Relaxed structures: In0.1875Al0.25Ga0.5625As/Al0.75Ga0.25As0.125P0.875 on GaAs(001)

Each layer is strained to the substrate's lattice, and an alloy is one quasirandom cell.

Bulk Al0.75Ga0.25As0.125P0.875, strained in its (001) plane (12 Al, 2 As, 4 Ga and 14 P atoms), relaxed in r2SCAN+rVV10:
32
Lattice="7.9917 0 0 0 7.9917 0 0 0 10.625" pbc="T T T"
Al 4.04 3.994 0.631
Al 7.949 4.001 0.62
Al 4.002 0 0.662
Al 7.987 7.984 0.652
As 1.992 4.004 1.979
P 6.002 4.002 1.979
P 1.992 7.983 1.976
P 6.001 7.986 1.976
Al 1.953 1.957 3.317
Ga 6.038 1.997 3.291
Ga 5.996 5.997 3.32
Al 1.993 6.035 3.351
As 4.002 1.991 4.661
P 7.985 1.991 4.668
P 4.002 6.004 4.656
P 7.985 6.001 4.662
Ga 3.999 4.043 6.008
Al 7.989 4.002 5.977
Al 4.006 7.948 6.024
Al 7.982 7.986 5.988
P 1.991 4.003 7.317
P 5.998 4.004 7.315
P 1.991 7.984 7.316
P 6 7.984 7.314
Al 2 1.999 8.632
Al 5.99 1.991 8.623
Al 1.993 5.992 8.643
Ga 6 5.999 8.633
P 7.983 1.992 9.947
P 4.003 1.99 9.95
P 4.005 5.999 9.956
P 7.985 5.998 9.954

A superlattice of the two layers (25 Al, 28 As, 18 Ga, 5 In and 20 P atoms), relaxed in r2SCAN:
96
Lattice="7.9917 0 0 0 7.9917 0 0 0 33.3832" pbc="T T T"
In 7.948 0.013 0.746
Ga 4.014 4.019 0.707
Ga 7.961 3.981 0.695
Al 4.036 7.96 0.772
As 2 3.921 2.073
As 2.087 0.094 2.201
As 5.978 4.003 2.173
As 5.899 7.98 2.332
Ga 2.041 2.047 3.636
Al 5.966 2.039 3.649
Al 5.967 5.948 3.674
In 2.023 5.963 3.659
As 0.009 2.097 5.008
As 4.001 2.018 5.123
As 7.898 5.895 5.121
As 4.086 5.99 5.215
Ga 4.008 0.026 6.59
In 7.982 0.029 6.575
Ga 4.007 3.982 6.577
Ga 7.985 3.968 6.577
As 2.014 3.992 7.982
As 5.982 3.985 7.998
As 2.089 0.003 8.092
As 5.903 0.011 8.113
Ga 2.039 2.035 9.453
Ga 5.961 2.037 9.45
Ga 2.039 5.955 9.453
Al 5.963 5.957 9.454
As 7.986 2.084 10.791
As 0.003 5.897 10.808
As 4.011 2.017 10.911
As 4.001 5.973 10.931
Al 4.007 0.013 12.322
In 7.976 0.006 12.32
Ga 7.977 3.977 12.312
Ga 4.009 3.98 12.355
As 1.987 3.909 13.719
As 2.095 0.096 13.795
As 6.002 3.994 13.793
As 5.891 7.987 13.857
Al 5.981 2.002 15.236
Al 5.975 5.985 15.24
Ga 2.011 2.021 15.262
In 2.019 5.976 15.271
As 4.011 2.011 16.694
As 7.977 1.989 16.661
As 7.882 6.004 16.736
As 4.11 5.987 16.792
Al 4.013 0.024 18.145
Al 7.974 0.01 18.124
Al 4.054 3.975 18.143
Al 7.931 3.986 18.088
As 1.979 4.002 19.445
P 1.988 7.988 19.438
P 6.004 0.016 19.471
P 6.011 3.982 19.485
Al 1.948 1.957 20.789
Ga 6.042 1.995 20.802
Al 1.99 6.036 20.816
Ga 5.999 5.998 20.797
As 3.992 1.989 22.141
P 3.998 6.003 22.124
P 7.988 6.002 22.135
P 0.003 1.99 22.157
Al 0.001 4.004 23.453
Ga 3.995 4.043 23.479
Al 4.001 7.945 23.496
Al 7.987 7.984 23.461
P 1.991 4.005 24.79
P 5.999 4.003 24.782
P 1.989 7.982 24.785
P 6.002 7.984 24.777
Al 1.997 1.995 26.095
Al 5.992 1.988 26.088
Al 1.991 5.995 26.105
Ga 6 6.001 26.093
P 4.001 1.981 27.405
P 7.984 1.989 27.413
P 4.001 6.007 27.405
P 7.986 6 27.414
Al 4.034 3.997 28.681
Al 7.953 4.003 28.704
Al 3.996 7.987 28.75
Al 7.989 7.981 28.74
As 2.011 4.007 30.048
P 5.981 4.011 30.026
P 1.989 7.979 30.075
P 6 7.977 30.055
Ga 6.017 2.011 31.325
Al 1.966 1.969 31.396
Al 2.008 6.02 31.442
Ga 5.982 5.982 31.396
As 4.024 1.974 32.742
P 7.959 2.078 32.668
P 7.977 5.912 32.704
P 4.008 6.009 32.774
